Relaxed structures: monolayer GaTe on Ir(110)

The learned potential PET-MAD placed the sheet on the contact. DFT then relaxed the sheet and the contact's outer planes.

The sheet on a slab of the contact (Ga16Ir66Te16), relaxed in r2SCAN+rVV10:
98
Lattice="8.1277 0 0 0 14.0776 0 0 0 28.042" pbc="T T F"
Ir 5.911 0.64 7.035
Ir 1.478 1.92 7.035
Ir 5.172 3.199 7.035
Ir 0.739 4.479 7.035
Ir 4.433 5.759 7.035
Ir 0 7.039 7.035
Ir 3.694 8.319 7.035
Ir 7.389 9.598 7.035
Ir 2.955 10.878 7.035
Ir 6.65 12.158 7.035
Ir 2.217 13.438 7.035
Ir 0 0 8.187
Ir 3.694 1.28 8.187
Ir 7.389 2.56 8.187
Ir 2.955 3.839 8.187
Ir 6.65 5.119 8.187
Ir 2.217 6.399 8.187
Ir 5.911 7.679 8.187
Ir 1.478 8.958 8.187
Ir 5.172 10.238 8.187
Ir 0.739 11.518 8.187
Ir 4.433 12.798 8.187
Ir 5.911 0.64 9.609
Ir 1.478 1.92 9.609
Ir 5.172 3.199 9.609
Ir 0.739 4.479 9.609
Ir 4.433 5.759 9.609
Ir 0 7.039 9.609
Ir 3.694 8.319 9.609
Ir 7.389 9.598 9.609
Ir 2.955 10.878 9.609
Ir 6.65 12.158 9.609
Ir 2.217 13.438 9.609
Ir 0 0 10.949
Ir 3.694 1.28 10.949
Ir 7.389 2.56 10.949
Ir 2.955 3.839 10.949
Ir 6.65 5.119 10.949
Ir 2.217 6.399 10.949
Ir 5.911 7.679 10.949
Ir 1.478 8.958 10.949
Ir 5.172 10.238 10.949
Ir 0.739 11.518 10.949
Ir 4.433 12.798 10.949
Ir 5.911 0.644 12.288
Ir 1.473 1.914 12.302
Ir 5.188 3.204 12.293
Ir 0.751 4.478 12.312
Ir 4.436 5.761 12.297
Ir 0.004 7.041 12.29
Ir 3.685 8.315 12.308
Ir 7.38 9.594 12.291
Ir 2.954 10.878 12.301
Ir 6.631 12.144 12.291
Ir 2.213 13.434 12.285
Ir 6.655 5.117 13.549
Ir 3.706 1.311 13.56
Ir 7.438 2.594 13.578
Ir 2.981 3.848 13.553
Ir 2.222 6.397 13.556
Ir 5.91 7.667 13.551
Ir 1.453 8.954 13.559
Ir 5.133 10.189 13.565
Ir 0.735 11.522 13.566
Ir 4.446 12.813 13.62
Ir 8.087 14.05 13.574
Te 2.541 13.37 15.588
Te 6.363 13.385 15.56
Te 4.181 2.879 15.799
Te 0.551 9.989 15.85
Te 6.472 6.447 15.853
Te 0.056 2.755 16.053
Te 2.32 6.378 16.105
Te 4.555 9.911 16.062
Ga 0.349 0.274 17.118
Ga 6.607 11.209 17.144
Ga 4.413 0.482 17.165
Ga 2.182 3.941 17.205
Ga 6.197 4.074 17.228
Ga 4.444 7.521 17.238
Ga 2.503 11.216 17.194
Ga 0.305 7.669 17.258
Ga 0.381 0.548 19.606
Ga 4.461 0.589 19.639
Ga 2.454 11.17 19.631
Ga 6.555 11.185 19.606
Ga 2.269 4.046 19.652
Ga 6.311 4.111 19.692
Ga 0.303 7.633 19.7
Ga 4.416 7.601 19.674
Te 4.501 9.98 20.845
Te 0.236 2.906 20.904
Te 2.354 6.419 20.881
Te 0.42 9.994 20.91
Te 2.427 13.493 20.919
Te 6.478 13.485 20.927
Te 4.304 2.916 20.95
Te 6.416 6.443 20.976

The sheet on a slab of the contact (Ga16Ir77Te16), relaxed in r2SCAN+rVV10:
109
Lattice="8.1277 0 0 0 14.0776 0 0 0 29.4181" pbc="T T F"
Ir 0 0 7.042
Ir 3.694 1.28 7.042
Ir 7.389 2.56 7.042
Ir 2.955 3.839 7.042
Ir 6.65 5.119 7.042
Ir 2.217 6.399 7.042
Ir 5.911 7.679 7.042
Ir 1.478 8.958 7.042
Ir 5.172 10.238 7.042
Ir 0.739 11.518 7.042
Ir 4.433 12.798 7.042
Ir 5.911 0.64 8.221
Ir 1.478 1.92 8.221
Ir 5.172 3.199 8.221
Ir 0.739 4.479 8.221
Ir 4.433 5.759 8.221
Ir 0 7.039 8.221
Ir 3.694 8.319 8.221
Ir 7.389 9.598 8.221
Ir 2.955 10.878 8.221
Ir 6.65 12.158 8.221
Ir 2.217 13.438 8.221
Ir 0 0 9.63
Ir 3.694 1.28 9.63
Ir 7.389 2.56 9.63
Ir 2.955 3.839 9.63
Ir 6.65 5.119 9.63
Ir 2.217 6.399 9.63
Ir 5.911 7.679 9.63
Ir 1.478 8.958 9.63
Ir 5.172 10.238 9.63
Ir 0.739 11.518 9.63
Ir 4.433 12.798 9.63
Ir 5.911 0.64 10.967
Ir 1.478 1.92 10.967
Ir 5.172 3.199 10.967
Ir 0.739 4.479 10.967
Ir 4.433 5.759 10.967
Ir 0 7.039 10.967
Ir 3.694 8.319 10.967
Ir 7.389 9.598 10.967
Ir 2.955 10.878 10.967
Ir 6.65 12.158 10.967
Ir 2.217 13.438 10.967
Ir 0 0 12.292
Ir 3.694 1.28 12.292
Ir 7.389 2.56 12.292
Ir 2.955 3.839 12.292
Ir 6.65 5.119 12.292
Ir 2.217 6.399 12.292
Ir 5.911 7.679 12.292
Ir 1.478 8.958 12.292
Ir 5.172 10.238 12.292
Ir 0.739 11.518 12.292
Ir 4.433 12.798 12.292
Ir 5.914 0.642 13.675
Ir 1.482 1.923 13.67
Ir 5.16 3.197 13.7
Ir 0.728 4.466 13.673
Ir 4.432 5.758 13.686
Ir 8.103 7.022 13.682
Ir 3.687 8.313 13.671
Ir 7.389 9.604 13.672
Ir 2.946 10.871 13.69
Ir 6.668 12.166 13.679
Ir 2.23 13.434 13.705
Ir 3.695 1.275 14.936
Ir 7.394 2.557 14.93
Ir 2.946 3.837 14.937
Ir 6.638 5.09 14.943
Ir 2.223 6.411 14.945
Ir 5.166 10.254 14.947
Ir 4.445 12.803 14.931
Ir 8.124 14.071 14.928
Ir 5.922 7.695 15.008
Ir 1.444 8.928 14.962
Ir 0.756 11.537 14.96
Te 7.862 8.274 16.937
Te 4.049 8.284 16.999
Te 5.706 11.832 17.144
Te 7.948 1.318 17.219
Te 1.996 4.878 17.201
Te 5.983 4.785 17.412
Te 1.588 11.732 17.403
Te 3.8 1.256 17.477
Ga 8.045 6.075 18.489
Ga 1.832 9.26 18.473
Ga 5.93 9.473 18.545
Ga 5.926 2.402 18.599
Ga 1.779 2.562 18.613
Ga 3.946 6.103 18.557
Ga 3.721 12.891 18.568
Ga 7.711 13.024 18.588
Ga 5.898 2.458 21.035
Ga 3.92 6.02 20.993
Ga 8.02 6.043 20.953
Ga 1.872 9.482 20.961
Ga 5.952 9.529 21.014
Ga 3.773 12.977 21.018
Ga 1.782 2.489 21.055
Ga 7.808 13.032 21.054
Te 3.835 1.277 22.239
Te 5.973 4.838 22.203
Te 7.9 1.295 22.331
Te 1.883 4.851 22.266
Te 3.912 8.347 22.276
Te 7.972 8.338 22.284
Te 1.739 11.835 22.264
Te 5.803 11.851 22.33
